Relaxed point defects in HfVB4 (P6/mmm)

Each is one defect in a periodic cell, named by the atoms that it adds and removes. Nearby atoms may have rearranged, and its site needn't be the most stable one. Unless it was free, the lattice is the bulk crystal's, which may come from another functional.

Sn in place of one Hf atom (B64Hf15SnV16), relaxed in PBEsol:
96
Lattice="1.5287 7.9432 -6.4416 1.5287 7.9432 6.4416 7.6434 -2.6477 6.4416" pbc="T T T"
B 1.529 6.173 -4.626
B 3.061 7.058 -4.626
V 3.066 5.281 -3.202
V 1.529 7.943 -3.164
B 1.529 4.404 -1.726
B 1.53 6.172 -1.719
B 4.594 6.173 -1.726
B 3.062 7.057 -1.719
B 6.12 7.058 -1.734
B 3.063 8.829 -1.719
B 4.59 9.711 -1.724
B 3.058 12.362 -1.734
Sn 0 0 0
Hf 1.517 2.621 0
Hf 4.586 2.648 0
Hf 3.062 5.287 0
Hf 6.143 5.293 0
Hf 1.529 7.943 0
Hf 4.598 7.939 0
Hf 3.06 10.604 0
B 4.582 0.886 1.729
B 3.057 1.765 1.741
B 6.113 1.77 1.729
B 3.059 3.525 1.729
B 6.115 3.531 1.741
B 1.529 4.404 1.726
B 4.59 4.409 1.729
B 1.53 6.172 1.719
B 4.594 6.173 1.726
B 3.062 7.057 1.719
B 6.12 7.058 1.734
B 3.063 8.829 1.719
B 6.121 8.824 1.728
B 4.59 9.711 1.724
B 7.642 9.702 1.728
B 4.587 11.48 1.728
B 3.058 12.362 1.734
B 6.109 12.358 1.728
B 1.537 0.887 1.817
B 7.635 4.408 1.817
B 7.639 6.18 1.815
B 9.172 7.065 1.815
V 3.082 -0.003 3.237
V 6.106 0.014 3.202
V 4.586 2.648 3.226
V 7.634 2.624 3.237
V 1.538 2.671 3.237
V 3.066 5.281 3.202
V 6.09 5.299 3.237
V 1.529 7.943 3.164
V 4.611 7.94 3.204
V 7.635 7.958 3.239
V 3.067 10.614 3.204
V 6.115 10.591 3.216
V 9.162 10.568 3.204
V 7.618 13.242 3.204
B 1.529 6.173 4.626
B 3.061 7.058 4.626
B 3.065 8.83 4.624
B 9.164 12.352 4.624
B 4.592 0.881 4.714
B 7.643 0.877 4.707
B 6.114 1.759 4.714
B 3.058 3.536 4.714
B 6.111 3.528 4.717
B 4.58 4.415 4.714
B 7.638 4.41 4.722
B 4.581 6.181 4.707
B 7.638 6.182 4.723
B 6.107 7.066 4.716
B 9.171 7.067 4.723
B 6.111 8.83 4.712
B 9.172 8.835 4.716
B 4.585 9.708 4.701
B 7.642 9.713 4.712
B 4.588 11.469 4.712
B 7.644 11.474 4.701
B 6.118 12.352 4.712
Hf 6.131 -0.029 6.442
Hf 4.586 2.648 6.442
Hf 7.641 2.635 6.442
Hf 3.041 5.324 6.442
Hf 6.103 5.3 6.442
Hf 4.557 7.946 6.442
Hf 7.638 7.952 6.442
Hf 9.184 10.617 6.442
B 7.643 0.877 8.176
B 6.111 3.528 8.166
B 7.638 4.41 8.161
B 4.581 6.181 8.176
B 7.638 6.182 8.16
B 6.107 7.066 8.168
B 9.171 7.067 8.16
B 9.172 8.835 8.168
B 7.639 6.18 11.068
B 9.172 7.065 11.068
